Relaxed structures from a DFT study of F at the Σ5 (310)[001] symmetric tilt grain boundary in bcc W

They can include metastable forms and reference structures, such as a clean host or a free molecule. Learned potentials proposed many of the starting structures, and made any amorphous part.

A bicrystal and its third vector (FW130), relaxed in r2SCAN:
131
Lattice="7.9225 5.0106 -0.0099 -7.9225 5.0106 0.0099 -0.0334 0 26.7357" pbc="T T T"
W -6.339 4.472 0.008
W -3.169 4.472 0.012
W -0.002 4.471 0.009
W 3.169 4.471 0
W 6.339 4.471 -0.009
W 0.375 1.506 1.241
W -4.38 6.514 1.241
W -1.211 6.513 1.229
W 1.959 6.515 1.23
W 5.129 6.514 1.229
W 1.884 3.511 2.15
W 5.054 3.51 2.138
W 0.3 8.521 2.148
W -4.453 3.511 2.16
W -1.285 3.51 2.16
W -6.031 5.497 3.175
W -2.862 5.498 3.167
W 0.308 5.497 3.165
W 3.476 5.497 3.165
W 6.645 5.496 3.166
W -2.86 2.509 4.186
W 0.31 2.509 4.189
W 3.479 2.509 4.179
W -1.275 7.518 4.177
W 1.893 7.52 4.18
W -4.449 4.507 5.177
W -1.279 4.508 5.177
W 1.889 4.508 5.166
W 5.058 4.509 5.155
W 0.306 9.517 5.166
W -1.275 1.5 6.174
W 1.892 1.499 6.164
W -2.862 6.51 6.168
W 0.307 6.509 6.163
W 3.477 6.509 6.164
W -2.86 3.502 7.183
W 0.309 3.506 7.187
W 3.476 3.507 7.178
W -1.274 8.521 7.174
W 1.895 8.517 7.184
W 0.308 0.496 8.175
W -4.449 5.501 8.172
W -1.282 5.507 8.173
W 1.891 5.507 8.175
W 5.059 5.504 8.174
W -1.273 2.493 9.173
W 1.896 2.493 9.167
W -2.867 7.505 9.169
W 0.307 7.508 9.159
W 3.477 7.507 9.161
W -6.021 4.515 10.213
W -2.851 4.504 10.181
W 0.305 4.516 10.186
W 3.47 4.526 10.183
W 6.636 4.511 10.165
W -4.439 6.496 11.141
W 0.289 1.476 11.197
W -1.282 6.503 11.178
W 1.887 6.512 11.196
W 5.05 6.508 11.187
W -4.364 3.474 12.148
W -1.202 3.468 12.143
W 1.895 3.541 12.102
W 5.13 3.539 12.117
W 0.334 8.502 12.121
W -2.901 5.483 13.225
W 0.021 5.6 13.341
W 3.135 5.536 13.368
W 6.249 5.6 13.394
F -4.788 6.428 13.377
W -6.674 5.483 13.521
W -5.211 3.474 14.607
W -1.986 3.491 14.624
W 1.14 3.539 14.609
W 4.375 3.541 14.624
W -0.45 8.479 14.603
W -1.941 6.486 15.548
W 1.221 6.508 15.549
W 4.383 6.512 15.54
W -0.371 1.493 15.567
W -5.135 6.496 15.615
W -3.553 4.515 16.543
W 5.965 4.516 16.549
W -6.724 4.504 16.575
W -0.365 4.511 16.571
W 2.8 4.526 16.553
W -1.959 2.497 17.587
W 1.215 2.494 17.567
W -3.549 7.504 17.569
W -0.379 7.503 17.573
W 2.793 7.508 17.575
W -0.37 0.497 18.572
W -5.126 5.501 18.573
W -1.96 5.507 18.561
W 1.211 5.504 18.562
W 4.38 5.507 18.561
W -3.548 3.506 19.562
W -0.379 3.51 19.572
W 2.795 3.507 19.557
W -1.961 8.517 19.559
W 1.208 8.513 19.563
W -1.959 1.498 20.583
W 1.209 1.5 20.568
W -3.545 6.509 20.572
W -0.377 6.51 20.571
W 2.793 6.509 20.571
W -5.126 4.507 21.578
W -1.958 4.507 21.58
W 1.212 4.509 21.58
W 4.382 4.508 21.57
W -0.373 9.519 21.569
W -3.546 2.51 22.566
W -0.377 2.508 22.569
W 2.791 2.509 22.557
W -1.963 7.519 22.557
W 1.208 7.52 22.56
W -6.713 5.498 23.578
W -3.544 5.497 23.571
W -0.375 5.496 23.57
W 2.794 5.497 23.571
W 5.963 5.497 23.571
W -5.121 3.511 24.596
W -1.953 3.51 24.597
W 1.216 3.51 24.587
W 4.386 3.511 24.576
W -0.367 8.52 24.586
W -0.442 1.502 25.517
W -5.195 6.514 25.515
W -2.027 6.516 25.505
W 1.141 6.514 25.507
W 4.311 6.515 25.506

A bicrystal and its third vector (W130), relaxed in r2SCAN:
130
Lattice="7.9225 5.0106 0 -7.9225 5.0106 0 0 0 26.6813" pbc="T T T"
W -6.338 4.473 0
W -3.169 4.473 0
W 0 4.473 0
W 3.169 4.473 0
W 6.338 4.473 0
W 0.375 1.507 1.23
W -4.378 6.518 1.23
W -1.209 6.518 1.23
W 1.96 6.518 1.23
W 5.129 6.518 1.23
W -4.453 3.513 2.149
W -1.284 3.513 2.149
W 1.885 3.513 2.149
W 5.054 3.513 2.149
W 0.3 8.523 2.149
W -6.029 5.5 3.165
W -2.86 5.5 3.165
W 0.309 5.5 3.165
W 3.478 5.5 3.165
W 6.647 5.5 3.165
W -2.858 2.511 4.178
W 0.311 2.511 4.178
W 3.48 2.511 4.178
W -1.274 7.522 4.178
W 1.895 7.522 4.178
W -4.447 4.51 5.166
W -1.278 4.51 5.166
W 1.891 4.51 5.166
W 5.06 4.51 5.166
W 0.306 9.521 5.166
W -1.275 1.501 6.164
W 1.894 1.501 6.164
W -2.859 6.512 6.164
W 0.31 6.512 6.164
W 3.479 6.512 6.164
W -2.859 3.509 7.177
W 0.31 3.509 7.177
W 3.479 3.509 7.177
W -1.275 8.52 7.177
W 1.894 8.52 7.177
W 0.306 0.5 8.175
W -4.447 5.511 8.175
W -1.278 5.511 8.175
W 1.891 5.511 8.175
W 5.06 5.511 8.175
W -1.274 2.499 9.163
W 1.895 2.499 9.163
W -2.858 7.51 9.163
W 0.311 7.51 9.163
W 3.48 7.51 9.163
W -6.029 4.522 10.175
W -2.86 4.522 10.175
W 0.309 4.522 10.175
W 3.478 4.522 10.175
W 6.647 4.522 10.175
W 0.3 1.498 11.192
W -4.453 6.508 11.192
W -1.284 6.508 11.192
W 1.885 6.508 11.192
W 5.054 6.508 11.192
W -4.378 3.503 12.111
W -1.209 3.503 12.111
W 1.96 3.503 12.111
W 5.129 3.503 12.111
W 0.375 8.514 12.111
W -6.338 5.548 13.341
W -3.169 5.548 13.341
W 0 5.548 13.341
W 3.169 5.548 13.341
W 6.338 5.548 13.341
W -5.129 3.503 14.57
W -1.96 3.503 14.57
W 1.209 3.503 14.57
W 4.378 3.503 14.57
W -0.375 8.514 14.57
W -0.3 1.498 15.49
W -5.054 6.508 15.49
W -1.885 6.508 15.49
W 1.284 6.508 15.49
W 4.453 6.508 15.49
W -6.647 4.522 16.506
W -3.478 4.522 16.506
W -0.309 4.522 16.506
W 2.86 4.522 16.506
W 6.029 4.522 16.506
W -1.895 2.499 17.518
W 1.274 2.499 17.518
W -3.48 7.51 17.518
W -0.311 7.51 17.518
W 2.858 7.51 17.518
W -0.306 0.5 18.506
W -5.06 5.511 18.506
W -1.891 5.511 18.506
W 1.278 5.511 18.506
W 4.447 5.511 18.506
W -3.479 3.509 19.504
W -0.31 3.509 19.504
W 2.859 3.509 19.504
W -1.894 8.52 19.504
W 1.275 8.52 19.504
W -1.894 1.501 20.518
W 1.275 1.501 20.518
W -3.479 6.512 20.518
W -0.31 6.512 20.518
W 2.859 6.512 20.518
W -5.06 4.51 21.516
W -1.891 4.51 21.516
W 1.278 4.51 21.516
W 4.447 4.51 21.516
W -0.306 9.521 21.516
W -3.48 2.511 22.504
W -0.311 2.511 22.504
W 2.858 2.511 22.504
W -1.895 7.522 22.504
W 1.274 7.522 22.504
W -6.647 5.5 23.516
W -3.478 5.5 23.516
W -0.309 5.5 23.516
W 2.86 5.5 23.516
W 6.029 5.5 23.516
W -5.054 3.513 24.532
W -1.885 3.513 24.532
W 1.284 3.513 24.532
W 4.453 3.513 24.532
W -0.3 8.523 24.532
W -0.375 1.507 25.452
W -5.129 6.518 25.452
W -1.96 6.518 25.452
W 1.209 6.518 25.452
W 4.378 6.518 25.452

A bicrystal and its third vector (FW52), relaxed in r2SCAN:
53
Lattice="6.338 0 -0.0076 -1.5845 5.0106 0.0008 -0.0318 -0.0059 26.8058" pbc="T T T"
W -0.004 4.479 0.005
W 3.169 4.471 0.001
W 0.373 1.507 1.238
W 3.542 1.504 1.23
W 5.052 3.511 2.147
W 1.883 3.512 2.151
W 1.891 0.488 3.165
W 5.06 0.488 3.167
W 0.309 2.511 4.186
W 3.477 2.511 4.177
W -1.28 4.508 5.173
W 1.888 4.511 5.166
W 1.89 1.502 6.161
W 5.06 1.5 6.17
W 0.311 3.511 7.185
W 3.48 3.506 7.175
W 0.306 0.494 8.173
W 3.474 0.497 8.169
W 1.891 2.495 9.163
W 5.058 2.496 9.169
W 0.307 4.515 10.204
W 3.478 4.509 10.172
W 3.485 1.482 11.148
W 0.307 1.486 11.187
W 1.888 3.539 12.118
W 5.119 3.49 12.121
W 4.962 0.436 13.276
W 1.365 0.506 13.478
F 3.192 1.579 13.484
W 1.116 3.516 14.66
W 4.396 3.495 14.699
W -0.36 1.482 15.627
W 2.79 1.462 15.68
W -0.371 4.496 16.636
W 2.79 4.508 16.599
W 1.216 2.485 17.638
W 4.379 2.486 17.646
W 2.798 0.482 18.64
W 5.965 0.487 18.631
W -0.379 3.499 19.641
W 2.792 3.498 19.624
W 1.21 1.492 20.638
W 4.38 1.489 20.643
W 1.214 4.498 21.648
W 4.382 4.498 21.638
W -0.376 2.498 22.637
W 2.793 2.5 22.626
W 1.211 0.476 23.638
W 4.379 0.478 23.642
W 1.217 3.499 24.658
W 4.387 3.502 24.654
W -0.442 1.494 25.585
W 2.73 1.493 25.575

A bicrystal and its third vector (W52), relaxed in r2SCAN:
{"group": "C222_1", "cell": {"a": 3.169, "b": 10.021, "c": 26.682}, "sites": [["W", "4b", 0, 0.4464, 0.75], ["W", "8c", 0.0948, 0.1494, 0.1694], ["W", "8c", 0.0967, 0.0499, 0.0564], ["W", "8c", 0.0974, 0.4512, 0.1314], ["W", "8c", 0.0978, 0.3502, 0.019], ["W", "8c", 0.0981, 0.2506, 0.9066], ["W", "8c", 0.1185, 0.1504, 0.7961]]}

A bicrystal and its third vector (W26), relaxed in r2SCAN:
{"group": "C222_1", "cell": {"a": 3.169, "b": 10.021, "c": 26.688}, "sites": [["W", "4b", 0, 0.4462, 0.75], ["W", "8c", 0.0954, 0.1497, 0.1694], ["W", "8c", 0.0974, 0.0499, 0.0564], ["W", "8c", 0.0975, 0.4513, 0.1314], ["W", "8c", 0.098, 0.3502, 0.019], ["W", "8c", 0.0987, 0.2505, 0.9066], ["W", "8c", 0.1195, 0.1502, 0.7961]]}
